Relaxed point defects in MnCu3 (Pm-3m)

Each is one defect in a periodic cell, named by the atoms that it adds and removes. Nearby atoms may have rearranged, and its site needn't be the most stable one. Unless it was free, the lattice is the bulk crystal's, which may come from another functional.

One Mn vacancy (Cu48Mn15, net moment 4.2 μB), relaxed in r2SCAN:
63
Lattice="-7.295 -7.295 0 -7.295 7.295 0 7.295 0 -7.4499" pbc="T T T"
Cu 0 -5.502 -5.617
Cu -1.82 -3.657 -5.592
Cu 1.82 -3.657 -5.592
Cu -3.657 -1.82 -5.592
Cu 0 -1.823 -5.585
Cu 3.657 -1.82 -5.592
Cu -5.502 0 -5.617
Cu -1.823 0 -5.585
Cu 1.823 0 -5.585
Cu 5.502 0 -5.617
Cu -3.657 1.82 -5.592
Cu 0 1.823 -5.585
Cu 3.657 1.82 -5.592
Cu -1.82 3.657 -5.592
Cu 1.82 3.657 -5.592
Cu 0 5.502 -5.617
Cu -5.474 -5.474 -3.717
Cu -1.821 -5.474 -3.733
Mn -3.648 -3.648 -3.725
Mn 0 -3.648 -3.725
Cu -5.474 -1.821 -3.733
Cu -1.821 -1.821 -3.717
Mn -7.295 0 -3.727
Mn -3.648 0 -3.725
Mn 0 0 -3.723
Mn 3.648 0 -3.725
Cu -5.474 1.821 -3.733
Cu -1.821 1.821 -3.717
Mn -3.648 3.648 -3.725
Mn 0 3.648 -3.725
Cu -5.474 5.474 -3.717
Cu -1.821 5.474 -3.733
Cu -3.657 -5.475 -1.858
Cu -5.475 -3.657 -1.858
Cu -1.82 -3.638 -1.858
Cu -7.295 -1.823 -1.864
Cu -3.638 -1.82 -1.858
Cu -9.118 0 -1.864
Cu -5.472 0 -1.864
Cu -7.295 1.823 -1.864
Cu -3.638 1.82 -1.858
Cu -1.82 3.638 -1.858
Cu -5.475 3.657 -1.858
Cu -3.657 5.475 -1.858
Cu 0 -1.793 -1.833
Cu -1.793 0 -1.833
Cu 1.793 0 -1.833
Cu 0 1.793 -1.833
Cu -5.516 -5.516 0
Mn -7.295 -3.64 0
Mn -3.648 -3.648 0
Cu -9.117 -1.822 0
Cu -5.473 -1.822 0
Cu -1.779 -1.779 0
Mn -10.935 0 0
Mn -7.295 0 0
Mn -3.655 0 0
Cu -9.117 1.822 0
Cu -5.473 1.822 0
Cu -1.779 1.779 0
Mn -7.295 3.64 0
Mn -3.648 3.648 0
Cu -5.516 5.516 0

One Cu vacancy (Cu47Mn16, net moment 0.5 μB), relaxed in r2SCAN:
63
Lattice="-7.295 -7.295 0 -7.295 7.295 0 7.295 0 -7.4499" pbc="T T T"
Cu -1.805 -7.294 -5.604
Cu -1.805 -3.649 -5.604
Cu -7.294 -1.805 -5.604
Cu -3.649 -1.805 -5.604
Cu 0.001 -1.842 -5.604
Cu 3.646 -1.842 -5.604
Cu -1.842 0.001 -5.604
Cu 1.824 -0.007 -5.595
Cu -0.007 1.824 -5.595
Cu 3.654 1.824 -5.595
Cu -1.842 3.646 -5.604
Cu 1.824 3.654 -5.595
Cu -5.471 0.001 -5.532
Cu -7.294 1.824 -5.532
Cu -3.648 1.824 -5.532
Cu -5.471 3.647 -5.532
Cu -1.824 -5.471 -3.725
Mn -3.637 -3.637 -3.75
Cu -5.471 -1.824 -3.725
Cu -1.824 -1.824 -3.725
Cu 1.824 -1.824 -3.725
Mn -7.305 -0.01 -3.7
Mn -3.637 -0.01 -3.7
Mn -0.01 -0.01 -3.75
Mn 3.658 -0.01 -3.75
Cu -5.471 1.824 -3.705
Cu -1.824 1.824 -3.725
Cu 1.824 1.824 -3.745
Mn -7.305 3.658 -3.7
Mn -3.637 3.658 -3.7
Mn -0.01 3.658 -3.75
Cu -1.824 5.471 -3.725
Cu -3.648 -5.471 -1.918
Cu -5.471 -3.648 -1.918
Cu -5.471 -0.007 -1.854
Cu 1.824 0.001 -1.918
Cu -7.302 1.824 -1.854
Cu -3.641 1.824 -1.854
Cu 0.001 1.824 -1.918
Cu -5.471 3.654 -1.854
Cu -9.1 -3.649 -1.846
Cu -1.842 -3.649 -1.846
Cu -10.944 -1.805 -1.846
Cu -7.294 -1.842 -1.846
Cu -3.649 -1.842 -1.846
Cu 0.001 -1.805 -1.846
Cu -9.137 0.001 -1.846
Cu -1.805 0.001 -1.846
Mn -7.203 -7.203 0
Cu -9.097 -5.471 0
Mn -7.203 -3.739 0
Mn -3.739 -3.739 0
Cu -12.766 -1.802 0
Cu -9.119 -1.824 0
Cu -5.471 -1.845 0
Cu -1.824 -1.824 0
Mn -7.294 0.001 0
Mn -3.648 0.001 0
Mn -11.034 0.092 0
Cu -9.14 1.824 0
Cu -5.471 1.824 0
Mn -7.294 3.647 0
Mn -3.648 3.647 0
